Relaxed point defects in TlI (Fm-3m)

Each is one defect in a periodic cell, named by the atoms that it adds and removes. Nearby atoms may have rearranged, and its site needn't be the most stable one. Unless it was free, the lattice is the bulk crystal's, which may come from another functional.

One I vacancy (I26Tl27, charge +1), relaxed in r2SCAN+rVV10:
53
Lattice="10.4293 0 -10.4293 0 10.4293 -10.4293 10.4293 10.4293 0" pbc="T T T"
I 10.441 10.438 -17.413
I 17.367 17.365 -17.386
Tl 20.836 17.399 -17.394
Tl 17.405 20.832 -17.384
I 10.443 6.941 -13.927
Tl 6.976 6.966 -13.891
Tl 13.911 6.966 -13.887
Tl 3.482 10.403 -13.883
I 6.95 10.435 -13.915
Tl 10.415 10.404 -13.904
I 13.912 10.44 -13.919
Tl 6.98 13.903 -13.893
I 10.457 13.9 -13.94
I 17.382 13.898 -13.923
Tl 20.85 13.9 -13.902
I 13.917 17.363 -13.92
Tl 13.918 13.903 -13.808
Tl 3.478 6.977 -10.45
Tl 10.408 6.971 -10.461
Tl 10.407 13.903 -10.464
I 13.903 13.908 -10.474
Tl 17.403 13.907 -10.456
I 10.439 3.479 -10.433
I 6.943 6.944 -10.422
I 13.902 6.944 -10.411
I 3.478 10.444 -10.414
Tl 6.971 10.41 -10.448
I 10.432 10.432 -10.436
Tl 13.907 10.413 -10.446
I 17.379 10.439 -10.423
I 6.933 13.91 -10.422
I 10.438 17.377 -10.431
I 6.995 3.467 -6.963
Tl 10.33 3.476 -6.969
I 10.44 6.935 -6.97
I 3.47 6.991 -6.957
Tl 6.97 6.964 -6.955
Tl 13.903 7.054 -6.952
Tl 3.476 10.32 -6.952
I 6.937 10.439 -6.955
Tl 10.407 10.405 -6.966
I 13.905 10.385 -6.955
Tl 7.039 13.901 -6.957
I 10.378 13.901 -6.971
Tl 13.9 13.899 -6.954
I 6.947 6.938 -3.487
Tl 10.421 6.966 -3.47
Tl 6.977 10.408 -3.458
I 10.444 10.432 -3.501
I 3.478 3.473 -3.425
Tl 3.472 3.478 -0.092
Tl 6.971 6.974 -0.02
Tl 10.415 10.415 -0.034

One I vacancy (I26Tl27, charge -1), relaxed in r2SCAN+rVV10:
53
Lattice="10.4293 0 -10.4293 0 10.4293 -10.4293 10.4293 10.4293 0" pbc="T T T"
Tl 17.35 17.36 -20.828
Tl 13.836 13.894 -20.448
Tl 10.846 13.891 -17.462
I 10.452 10.422 -17.414
Tl 13.893 11.008 -17.396
Tl 13.917 16.788 -17.373
I 17.359 17.381 -17.367
Tl 16.966 13.912 -17.319
Tl 13.98 13.911 -14.325
Tl 10.465 10.442 -13.953
I 13.923 10.448 -13.954
I 10.517 13.901 -14.005
Tl 6.963 6.943 -13.907
I 10.446 6.955 -13.92
I 6.978 10.425 -13.892
Tl 17.381 10.445 -13.916
Tl 6.99 13.907 -13.878
I 17.444 13.905 -13.853
Tl 10.466 17.361 -13.948
I 13.928 17.382 -13.926
I 10.37 3.474 -10.496
I 10.408 10.423 -10.465
Tl 10.389 13.904 -10.48
I 13.839 13.892 -10.479
I 10.415 17.392 -10.455
Tl 10.436 6.935 -10.433
I 13.895 6.931 -10.379
I 6.947 6.96 -10.421
I 3.455 10.424 -10.412
Tl 6.918 10.447 -10.402
Tl 13.89 10.434 -10.423
I 17.376 10.42 -10.428
I 6.87 13.902 -10.351
Tl 17.319 13.903 -10.377
Tl 13.893 17.355 -10.408
I 10.481 6.928 -6.975
Tl 10.437 10.434 -6.984
I 13.893 10.38 -6.966
I 10.375 13.892 -7.028
Tl 13.899 13.9 -6.957
Tl 10.45 17.356 -6.973
Tl 6.93 0.018 -6.946
I 6.994 3.483 -6.895
Tl 6.948 6.943 -6.943
I 3.488 6.992 -6.944
I 6.907 10.448 -6.941
Tl 3.492 0.019 -3.503
Tl 3.496 6.943 -3.483
I 6.978 6.961 -3.46
I 10.438 10.417 -3.503
Tl 10.494 13.902 -3.549
I 3.546 3.481 -3.434
Tl 0.001 0.014 -0.011

One Tl vacancy (I27Tl26, charge -1), relaxed in r2SCAN+rVV10:
53
Lattice="10.4293 0 -10.4293 0 10.4293 -10.4293 10.4293 10.4293 0" pbc="T T T"
I 10.423 10.43 -17.363
I 13.914 13.907 -17.376
I 17.373 17.361 -17.374
I 10.428 6.938 -13.917
Tl 6.962 6.961 -13.896
Tl 13.896 6.972 -13.897
I 6.94 10.424 -13.925
Tl 10.427 10.431 -13.907
I 13.926 10.439 -13.928
Tl 6.966 13.892 -13.904
I 10.434 13.925 -13.924
Tl 13.899 13.899 -13.898
I 17.378 13.914 -13.923
I 13.914 17.379 -13.915
I 10.431 3.519 -10.429
I 6.937 6.933 -10.431
I 13.915 6.937 -10.429
Tl 3.424 7.006 -10.43
Tl 10.425 6.956 -10.428
I 3.516 10.432 -10.432
Tl 6.964 10.428 -10.435
I 10.436 10.429 -10.43
Tl 13.909 10.433 -10.431
I 17.366 10.428 -10.434
I 6.941 13.922 -10.44
Tl 10.432 13.91 -10.431
I 13.923 13.925 -10.433
Tl 17.437 13.851 -10.44
I 10.426 17.357 -10.426
Tl 10.43 3.428 -7.006
I 6.947 3.474 -6.953
Tl 0.001 7.002 -7.002
Tl 6.964 6.956 -6.964
Tl 13.895 6.956 -6.963
Tl 3.419 10.42 -7.011
Tl 10.429 10.43 -6.951
Tl 17.43 10.418 -7.01
Tl 6.963 13.883 -6.971
Tl 13.897 13.89 -6.966
I 3.487 6.935 -6.942
I 10.43 6.936 -6.937
I 6.931 10.418 -6.938
I 13.918 10.417 -6.943
I 10.43 13.923 -6.942
I 3.49 3.497 -3.491
I 6.941 6.941 -3.488
I 10.431 10.431 -3.494
Tl 3.426 0.009 -3.428
Tl 0.004 3.427 -3.428
Tl 10.427 7.006 -3.42
Tl 7.006 10.425 -3.433
Tl 3.429 3.426 -0.003
Tl 7 7.003 -0.003

One interstitial I atom (I28Tl27, charge +1), loosely relaxed in r2SCAN+rVV10:
55
Lattice="10.4293 0 -10.4293 0 10.4293 -10.4293 10.4293 10.4293 0" pbc="T T T"
I 13.911 12.918 -18.425
Tl 10.436 13.898 -17.375
I 17.339 17.387 -17.421
Tl 20.793 17.365 -17.425
Tl 7.017 10.431 -17.336
I 10.469 10.41 -17.338
I 13.893 14.849 -16.387
I 13.897 17.162 -14.037
I 10.453 6.911 -13.943
I 6.925 10.384 -13.864
Tl 10.386 10.386 -13.863
Tl 7.007 13.857 -13.922
I 10.461 13.857 -13.881
I 17.358 13.851 -13.899
Tl 17.415 17.328 -13.946
Tl 13.904 20.665 -13.772
I 13.9 10.149 -13.649
Tl 13.917 13.488 -13.385
I 13.908 7.248 -10.666
Tl 3.472 7.132 -10.575
I 6.932 6.998 -10.461
Tl 10.385 7.005 -10.469
I 6.913 13.955 -10.456
I 10.449 17.431 -10.457
Tl 10.385 0.054 -10.386
Tl 7 3.524 -10.425
I 10.451 3.534 -10.438
Tl 6.999 10.48 -10.383
I 10.453 10.473 -10.393
I 17.356 10.47 -10.389
Tl 10.369 13.957 -10.416
I 3.477 10.641 -10.314
Tl 13.909 10.649 -10.237
I 13.896 14.177 -10.233
Tl 13.899 7.435 -7.331
I 3.474 6.769 -7.169
I 7.029 3.468 -6.957
Tl 7.007 6.932 -6.991
I 10.461 6.961 -6.994
Tl 6.947 13.898 -6.963
Tl 13.902 13.904 -6.953
I 6.92 10.404 -6.907
Tl 10.372 10.435 -6.91
I 10.351 13.9 -6.948
I 13.907 10.601 -6.733
Tl 3.48 9.941 -6.54
I 3.482 3.205 -3.669
Tl 3.466 6.74 -3.655
I 6.922 6.91 -3.509
Tl 10.385 6.904 -3.517
Tl 10.378 13.855 -3.482
Tl 6.993 10.381 -3.43
I 10.448 10.392 -3.435
Tl 3.46 3.921 -0.53
Tl 6.994 6.999 -0.038

One interstitial I atom (I28Tl27, charge -1), relaxed in r2SCAN+rVV10:
55
Lattice="10.4293 0 -10.4293 0 10.4293 -10.4293 10.4293 10.4293 0" pbc="T T T"
I 13.553 13.555 -17.742
I 17.732 17.73 -17.733
I 10.43 10.426 -17.379
I 15.64 15.634 -15.642
I 10.467 6.949 -13.907
Tl 13.9 6.98 -13.904
I 6.951 10.444 -13.91
Tl 10.427 10.424 -13.918
I 13.903 10.429 -13.905
Tl 6.956 13.89 -13.905
I 10.377 13.899 -13.908
Tl 7.046 7.01 -13.815
Tl 13.794 13.866 -13.786
I 17.743 13.557 -13.552
I 13.554 17.731 -13.555
I 13.901 6.948 -10.476
I 6.952 13.896 -10.48
I 10.429 3.478 -10.429
I 6.95 6.948 -10.391
Tl 10.427 6.937 -10.431
I 3.479 10.426 -10.429
Tl 6.94 10.423 -10.433
I 10.429 10.426 -10.43
Tl 13.918 10.422 -10.428
I 17.379 10.427 -10.431
Tl 10.428 13.914 -10.428
I 13.908 13.898 -10.369
I 10.43 17.377 -10.431
Tl 6.963 3.462 -10.312
Tl 3.463 6.961 -10.303
Tl 13.814 6.998 -7.057
Tl 7.06 13.858 -7.058
Tl 6.96 0.115 -6.963
Tl 10.314 3.462 -6.963
I 10.391 6.947 -6.953
Tl 0.123 6.957 -6.965
Tl 6.959 6.973 -6.959
Tl 3.47 10.314 -6.961
I 6.954 10.417 -6.956
I 13.909 10.439 -6.95
I 10.485 13.896 -6.952
Tl 13.908 13.883 -6.95
I 6.872 3.571 -6.869
I 3.567 6.857 -6.862
Tl 10.431 10.422 -6.941
I 3.568 3.574 -3.565
I 6.861 6.864 -3.568
Tl 3.467 0.117 -3.468
Tl 0.128 3.464 -3.469
Tl 10.304 6.963 -3.465
Tl 6.96 10.317 -3.47
I 10.429 10.427 -3.479
Tl 3.469 3.463 -0.129
Tl 6.963 6.959 -0.124
Tl 0.001 -0.001 -0.001
